Relaxed structures from a DFT study of Ruddlesden-Popper Sr4Ti3O10; (001) film clamped to the lattice of SrVO3

They can include metastable forms, forms that only their symmetry keeps from distorting, and reference structures, such as a clean host or a free molecule. Many lattices were held, and may come from another functional. Learned potentials proposed many of the starting structures, and made any amorphous part.

A crystal, started in the Ruddlesden–Popper n = 3 structure (Sr4Ti3O10), relaxed in PBEsol while clamped as a (001) film:
{"group": "Cmce", "cell": {"a": 28.472, "b": 5.389, "c": 5.389}, "sites": [["O", "8d", 0.0694, 0, 0], ["O", "8d", 0.2092, 0, 0], ["O", "8f", 0, 0.214, 0.714], ["O", "16g", 0.1389, 0.2296, 0.2704], ["Sr", "8d", 0.0692, 0, 0.5], ["Sr", "8d", 0.2035, 0, 0.5], ["Ti", "4a", 0, 0, 0], ["Ti", "8d", 0.14, 0, 0]]}

A crystal, started in the Ruddlesden–Popper n = 3 structure (Sr4Ti3O10), relaxed in r2SCAN+rVV10 while clamped as a (001) film:
{"group": "Cmce", "cell": {"a": 28.499, "b": 5.4, "c": 5.4}, "sites": [["O", "8d", 0.0694, 0, 0], ["O", "8d", 0.2092, 0, 0], ["O", "8f", 0, 0.2183, 0.7183], ["O", "16g", 0.1389, 0.2369, 0.2632], ["Sr", "8d", 0.0692, 0, 0.5], ["Sr", "8d", 0.2034, 0, 0.5], ["Ti", "4a", 0, 0, 0], ["Ti", "8d", 0.1399, 0, 0]]}

A crystal, started in the Ruddlesden–Popper n = 3 structure (Sr4Ti3O10), relaxed in LDA while clamped as a (001) film:
{"group": "Cmce", "cell": {"a": 28.215, "b": 5.34, "c": 5.34}, "sites": [["O", "8d", 0.0694, 0, 0], ["O", "8d", 0.2093, 0, 0], ["O", "8f", 0, 0.2115, 0.7115], ["O", "16g", 0.1388, 0.2274, 0.2726], ["Sr", "8d", 0.0693, 0, 0.5], ["Sr", "8d", 0.2036, 0, 0.5], ["Ti", "4a", 0, 0, 0], ["Ti", "8d", 0.1399, 0, 0]]}
